Relaxed crystal structures

Sn3S4 (R-3m), relaxed in r2SCAN+rVV10:
{"group": "R-3m", "cell": {"a": 3.699, "c": 46.323}, "sites": [["Sn", "3a", 0, 0, 0], ["Sn", "6c", 0, 0, 0.436], ["S", "6c", 0, 0, 0.134], ["S", "6c", 0, 0, 0.3018]]}

SnS2 (Pnnm), relaxed in r2SCAN+rVV10:
{"group": "Pnnm", "cell": {"a": 5.802, "b": 6.224, "c": 3.731}, "sites": [["Sn", "2a", 0, 0, 0], ["S", "4g", 0.254, 0.3541, 0]]}
